Relaxed crystal structures

CoBe5 (F-43m), relaxed in r2SCAN:
{"group": "F-43m", "cell": {"a": 5.763}, "sites": [["Co", "4a", 0, 0, 0], ["Be", "4c", 0.25, 0.25, 0.25], ["Be", "16e", 0.6257, 0.6257, 0.6257]]}

YMgCo4 (F-43m), relaxed in r2SCAN:
{"group": "F-43m", "cell": {"a": 7.019}, "sites": [["Y", "4a", 0, 0, 0], ["Mg", "4c", 0.25, 0.25, 0.25], ["Co", "16e", 0.6251, 0.6251, 0.6251]]}

LuCo4In (F-43m), relaxed in r2SCAN:
{"group": "F-43m", "cell": {"a": 7.011}, "sites": [["Lu", "4a", 0, 0, 0], ["In", "4c", 0.25, 0.25, 0.25], ["Co", "16e", 0.6259, 0.6259, 0.6259]]}

LaYCo4 (R3m), relaxed in r2SCAN:
{"group": "R3m", "cell": {"a": 4.959, "c": 13.669}, "sites": [["La", "3a", 0, 0, 0], ["Y", "3a", 0, 0, 0.2407], ["Co", "3a", 0, 0, 0.6155], ["Co", "9b", 0.1676, 0.8324, 0.4542]]}

LiYCo4 (F-43m), relaxed in r2SCAN:
{"group": "F-43m", "cell": {"a": 6.955}, "sites": [["Y", "4a", 0, 0, 0], ["Li", "4c", 0.25, 0.25, 0.25], ["Co", "16e", 0.6249, 0.6249, 0.6249]]}

LuCo4Cd (F-43m), relaxed in r2SCAN:
{"group": "F-43m", "cell": {"a": 6.983}, "sites": [["Lu", "4a", 0, 0, 0], ["Cd", "4c", 0.25, 0.25, 0.25], ["Co", "16e", 0.6259, 0.6259, 0.6259]]}

ScNi5 (F-43m), relaxed in r2SCAN:
{"group": "F-43m", "cell": {"a": 6.636}, "sites": [["Sc", "4a", 0, 0, 0], ["Ni", "4c", 0.25, 0.25, 0.25], ["Ni", "16e", 0.6238, 0.6238, 0.6238]]}

YCo4In (F-43m), relaxed in r2SCAN:
{"group": "F-43m", "cell": {"a": 7.087}, "sites": [["Y", "4a", 0, 0, 0], ["In", "4c", 0.25, 0.25, 0.25], ["Co", "16e", 0.6259, 0.6259, 0.6259]]}

ThMgCo4 (F-43m), relaxed in r2SCAN:
{"group": "F-43m", "cell": {"a": 7.098}, "sites": [["Th", "4a", 0, 0, 0], ["Mg", "4c", 0.25, 0.25, 0.25], ["Co", "16e", 0.6258, 0.6258, 0.6258]]}

ZrCoNi4 (F-43m), relaxed in r2SCAN:
{"group": "F-43m", "cell": {"a": 6.672}, "sites": [["Zr", "4a", 0, 0, 0], ["Co", "4c", 0.25, 0.25, 0.25], ["Ni", "16e", 0.6239, 0.6239, 0.6239]]}
